Relaxed structures: P43212 ZnP2(001) on R-3m MgCN2(01-12)

2 cells of ZnP2(001) on 3 of MgCN2(01-12), with [100] along [01-1-1]; the film is strained by +0.5% and −3.4% in the plane and +1.1% along its normal. The learned potential PET-MAD placed the film on the substrate, for up to three pairs of terminations. DFT then relaxed up to 6 Å on each side of the interface, with the rest of the substrate held and the rest of the film rigid, and the same atoms of each slab alone.

The interface (21 C, 21 Mg, 42 N, 32 P and 16 Zn atoms), relaxed in r2SCAN+rVV10:
132
Lattice="0 5.0642 0 -9.7286 0 0 0 0 50.4" pbc="T T F"
N -8.109 2.479 7.591
N -4.866 2.479 7.591
N -1.623 2.479 7.591
C -8.107 1.314 7.917
C -4.864 1.314 7.917
C -1.621 1.314 7.917
Mg -6.487 3.781 8.031
Mg -3.244 3.781 8.031
Mg -0.001 3.781 8.031
N -8.108 0.133 8.285
N -4.865 0.133 8.285
N -1.622 0.133 8.285
N -6.487 3.556 10.163
N -3.244 3.556 10.163
N -0.001 3.556 10.163
Mg -8.108 4.945 10.526
Mg -4.866 4.945 10.526
Mg -1.623 4.945 10.526
C -6.487 2.411 10.576
C -3.244 2.411 10.576
C -0.001 2.411 10.576
N -6.486 1.263 10.989
N -3.244 1.263 10.989
N -0.001 1.263 10.989
N -8.107 4.582 12.708
N -4.864 4.582 12.708
N -1.621 4.582 12.708
Mg -6.486 0.911 13.161
Mg -3.243 0.911 13.161
Mg 0 0.911 13.161
C -8.107 3.443 13.161
C -4.864 3.443 13.161
C -1.621 3.443 13.161
N -8.107 2.304 13.614
N -4.864 2.304 13.614
N -1.621 2.304 13.614
N -6.486 0.556 15.317
N -3.243 0.556 15.317
N 0 0.556 15.317
Mg -8.107 1.949 15.77
Mg -4.864 1.949 15.77
Mg -1.621 1.949 15.77
C -6.486 4.481 15.77
C -3.243 4.481 15.77
C 0 4.481 15.77
N -6.486 3.343 16.224
N -3.243 3.343 16.224
N 0 3.343 16.224
N -8.107 1.594 17.927
N -4.864 1.594 17.927
N -1.621 1.594 17.927
C -8.107 0.456 18.38
C -4.864 0.456 18.38
C -1.621 0.456 18.38
Mg -6.486 2.988 18.38
Mg -3.243 2.988 18.38
Mg 0 2.988 18.38
N -8.107 4.381 18.833
N -4.864 4.381 18.833
N -1.621 4.381 18.833
N -0.008 2.628 20.543
N -6.474 2.659 20.519
N -3.242 2.618 20.582
C -6.463 1.51 20.93
C -0.031 1.49 20.989
Mg -8.116 4.034 20.965
Mg -4.852 4.03 21.004
Mg -1.623 4.009 21.044
C -3.233 1.492 21.062
N -6.452 0.36 21.34
N -0.051 0.351 21.433
N -3.225 0.364 21.541
N -8.07 3.739 23.067
N -4.912 3.714 23.211
N -1.598 3.64 23.292
Mg -6.543 0.074 23.446
C -8.079 2.571 23.467
Mg -9.653 0.014 23.598
Mg -3.25 0.006 23.729
C -4.962 2.574 23.651
N -8.092 1.424 23.839
C -1.58 2.518 23.781
N -4.997 1.425 24.083
N -1.565 1.379 24.257
Zn -5.363 1.192 26.207
P -8.853 4.56 26.186
Zn -0.781 1.233 26.271
P -3.754 4.521 26.3
P -7.28 0.475 27.401
P -9.727 3.08 27.454
P -4.796 3.055 27.471
P -2.425 0.438 27.701
P -6.406 3.99 28.658
Zn -8.01 2.231 28.831
P -1.506 3.923 28.824
Zn -3.167 2.257 28.976
Zn -5.686 4.834 30.736
Zn -0.77 4.869 30.797
P -8.867 1.513 30.914
P -4.045 1.482 30.959
P -7.361 0.592 32.173
P -2.497 0.592 32.173
P -4.905 3.107 32.155
P -0.041 3.107 32.155
P -8.254 4.036 33.379
P -3.389 4.036 33.379
Zn -6.612 2.335 33.565
Zn -1.748 2.335 33.565
Zn -9.114 4.786 35.415
Zn -4.25 4.786 35.415
P -5.872 1.442 35.586
P -1.008 1.442 35.586
P -7.434 0.539 36.841
P -2.57 0.539 36.841
P -4.985 3.005 36.775
P -0.12 3.005 36.775
P -8.285 2.122 38.035
P -3.421 2.122 38.035
Zn -6.656 3.839 38.197
Zn -1.792 3.839 38.197
Zn -9.041 1.233 40.042
Zn -4.177 1.233 40.042
P -5.817 4.608 40.217
P -0.953 4.608 40.217
P -5.005 2.941 41.421
P -0.14 2.941 41.421
P -7.321 0.496 41.463
P -2.456 0.496 41.463
Zn -7.921 3.554 42.444
Zn -3.057 3.554 42.444
P -6.307 1.927 42.829
P -1.443 1.927 42.829

The strained slab of P43212 ZnP2(001) alone (32 P and 16 Zn atoms), relaxed in r2SCAN+rVV10:
48
Lattice="0 5.0642 0 -9.7286 0 0 0 0 30.24" pbc="T T F"
P -8.644 4.474 6.747
P -3.78 4.475 6.747
Zn -5.346 1.079 7.168
Zn -0.482 1.079 7.168
P -9.627 3.089 8.091
P -4.763 3.089 8.091
P -7.291 0.39 8.206
P -2.427 0.39 8.206
P -6.351 3.912 9.386
P -1.487 3.912 9.386
Zn -7.99 2.205 9.544
Zn -3.126 2.205 9.544
Zn -5.629 4.812 11.406
Zn -0.765 4.812 11.406
P -8.856 1.457 11.574
P -3.992 1.457 11.574
P -7.327 0.552 12.81
P -2.463 0.552 12.81
P -4.872 3.067 12.792
P -0.007 3.067 12.792
P -8.22 3.996 14.016
P -3.356 3.996 14.016
Zn -6.578 2.295 14.202
Zn -1.714 2.295 14.202
Zn -9.08 4.746 16.052
Zn -4.216 4.746 16.052
P -5.838 1.402 16.223
P -0.974 1.402 16.223
P -4.951 2.965 17.413
P -0.087 2.965 17.413
P -7.4 0.499 17.479
P -2.536 0.499 17.479
P -8.251 2.082 18.672
P -3.387 2.082 18.672
Zn -6.622 3.799 18.835
Zn -1.758 3.799 18.835
Zn -9.007 1.193 20.679
Zn -4.143 1.193 20.679
P -5.784 4.568 20.854
P -0.919 4.568 20.854
P -7.287 0.456 22.1
P -2.422 0.456 22.1
P -4.971 2.9 22.058
P -0.106 2.9 22.058
Zn -7.887 3.513 23.081
Zn -3.023 3.513 23.081
P -6.273 1.887 23.467
P -1.409 1.887 23.467
